Relaxed surfaces of Pd3Se8 (R-3)

Miller indices refer to the conventional cell with roughly a = 9.0 Å, c = 10.4 Å. A slab's termination, or an adsorbate's site, needn't be the most stable one. Unless it was free, the lattice is the bulk crystal's, which may come from another functional.

A (21-31) slab (12 Pd and 32 Se atoms), relaxed in r2SCAN with the first 18 atoms held:
44
Lattice="6.1893 0 0 -0.5339 13.6691 0 0 0 26.6804" pbc="T T F"
Se 0.479 3.552 11.144
Se 5.167 6.993 11.303
Se 1.953 9.151 11.718
Se 3.161 12.639 11.94
Pd 5.566 13.545 12.228
Se 2.317 0.781 12.516
Se 3.525 4.27 12.738
Se 0.31 6.428 13.153
Se 4.998 9.868 13.312
Pd 5.922 3.952 13.627
Pd 2.561 10.786 13.627
Se 0.123 11.704 13.943
Se 5.345 1.475 14.102
Se 2.131 3.633 14.517
Se 3.339 7.122 14.739
Pd 5.744 8.027 15.027
Se 1.961 8.933 15.315
Se 3.169 12.421 15.537
Se 4.281 2.262 7.188
Se -0.054 3.799 7.504
Pd 0.205 1.416 8.205
Se 5.37 12.653 8.316
Se 2.531 1.105 8.838
Se 3.312 4.575 9.143
Pd 5.706 5.306 9.49
Se 1.816 6.311 9.529
Se 3.427 9.834 10.02
Se 0.213 11.954 10.268
Se 5.37 1.686 10.609
Pd 2.937 2.644 10.833
Pd 5.751 9.557 10.889
Se 0.553 0.848 15.846
Se 5.253 4.587 16.319
Pd 5.541 12.074 16.331
Pd 2.748 5.417 16.427
Se 0.445 6.434 16.837
Se 5.145 9.642 16.881
Se 1.741 11.623 17.299
Se 3.729 2.148 17.761
Pd -0.048 2.791 17.815
Se 2.165 3.897 18.269
Pd 2.939 0.006 18.486
Se 4.728 12.78 18.691
Se 0.665 0.842 19.197

A (11-20) slab (18 Pd and 48 Se atoms), relaxed in r2SCAN:
66
Lattice="6.1893 0 0 -0.7118 17.2377 0 0 0 27.5968" pbc="T T F"
Se 4.87 7.857 7.424
Se 0.283 9.627 7.372
Se 4.548 2.837 7.833
Pd 2.609 8.828 7.872
Se 0.096 4.32 8.064
Se -0.076 13.095 8.132
Se 3.367 11.143 8.33
Se 1.73 16.057 9.071
Se 3.216 14.282 9.317
Pd 0.108 2.226 9.445
Se 3.248 5.316 9.433
Pd 5.734 10.953 9.414
Pd -0.589 15.142 9.416
Pd 5.603 6.377 9.476
Se 1.809 7.192 9.462
Se 1.987 10.964 10.248
Se 5.596 0.061 10.426
Se 2.219 2.03 10.577
Se 5.043 8.713 10.638
Se 5.043 12.071 11.594
Pd 2.656 13.031 11.579
Se 0.261 14 11.598
Se 5.209 3.31 11.706
Pd 2.785 4.246 11.701
Se 0.287 5.282 11.71
Se 0.9 0.267 12.327
Se 0.242 8.712 12.522
Se 3.337 15.186 12.816
Se 3.396 6.455 12.894
Se 3.67 1.165 13.712
Pd -0.465 15.115 13.738
Pd -0.089 2.155 13.798
Se 3.339 9.82 13.819
Pd -0.445 10.774 13.798
Se 1.961 11.727 13.778
Se 2.342 3.144 13.885
Pd 5.765 6.432 13.859
Se 1.904 15.092 14.702
Se 1.962 6.361 14.781
Se 5.057 12.835 15.074
Se 5.111 4.043 15.27
Pd 3.226 0.064 15.896
Se 0.803 0.999 15.891
Se 5.012 16.265 15.887
Se 5.038 7.547 15.999
Pd 2.644 8.516 16.018
Se 0.257 9.476 16.002
Se 3.792 2.279 17.019
Se 0.256 12.834 16.959
Se 0.415 4.248 17.171
Se 3.312 10.583 17.349
Se 3.49 14.355 18.135
Pd -0.304 15.17 18.121
Pd 5.904 2.083 18.151
Pd 5.888 6.405 18.181
Pd -0.434 10.595 18.183
Se 2.052 16.231 18.164
Se 2.084 7.265 18.28
Se 3.569 5.491 18.525
Se 1.932 10.404 19.267
Se 5.375 8.452 19.465
Se 5.203 17.227 19.533
Pd 2.69 12.719 19.725
Se 1.463 1.472 19.764
Se 5.016 11.92 20.225
Se 0.429 13.69 20.173
